Relaxed surfaces of Ti6CN5 (C2/m)

Miller indices refer to the conventional cell with roughly a = 5.2 Å, b = 9.0 Å, c = 5.2 Å, beta = 109.5°. A slab's termination, or an adsorbate's site, needn't be the most stable one. Unless it was free, the lattice is the bulk crystal's, which may come from another functional.

A (10-1) slab (5 C, 25 N and 30 Ti atoms), relaxed in r2SCAN:
60
Lattice="6.0057 0 0 0 9.013 0 0 0 23.3012" pbc="T T F"
C 4.503 4.507 7.312
N 1.511 1.481 7.362
N 4.492 1.49 7.379
N 1.503 4.507 7.386
N 1.511 7.532 7.362
N 4.492 7.523 7.379
Ti 2.996 0 7.519
Ti 6.004 0 7.497
Ti 3.011 3.016 7.516
Ti 6.001 3.019 7.513
Ti 3.011 5.997 7.516
Ti 6.001 5.994 7.513
N 3.002 0 9.515
C 6.004 0 9.518
Ti 1.477 1.486 9.53
Ti 4.526 1.484 9.545
N 3.004 3.011 9.512
N 6.004 3.008 9.524
Ti 4.52 4.507 9.51
N 3.004 6.002 9.512
N 6.004 6.005 9.524
Ti 1.477 7.527 9.53
Ti 4.526 7.529 9.545
Ti 1.486 4.507 9.555
Ti 0.007 0 11.619
Ti 0.007 3.024 11.645
Ti 0.007 5.989 11.645
Ti 2.993 0 11.682
N 1.5 1.504 11.651
N 4.503 1.496 11.651
Ti 2.993 3.024 11.656
C 1.5 4.507 11.651
N 4.503 4.507 11.651
Ti 2.993 5.989 11.656
N 1.5 7.509 11.651
N 4.503 7.517 11.651
Ti 1.514 4.507 13.746
C 3.001 0 13.783
N 6.004 0 13.787
Ti 1.522 1.486 13.772
Ti 4.48 1.484 13.756
N 3.001 3.008 13.777
N 6.002 3.011 13.789
Ti 4.485 4.507 13.791
N 3.001 6.005 13.777
N 6.002 6.002 13.789
Ti 1.522 7.527 13.772
Ti 4.48 7.529 13.756
Ti 0.003 0 15.782
Ti 3.001 0 15.804
Ti 3.005 3.019 15.789
Ti 5.994 3.016 15.785
Ti 3.005 5.994 15.789
Ti 5.994 5.997 15.785
N 1.488 1.481 15.939
N 4.513 1.49 15.922
N 1.497 4.507 15.915
N 1.488 7.532 15.939
N 4.513 7.523 15.922
C 4.502 4.507 15.99
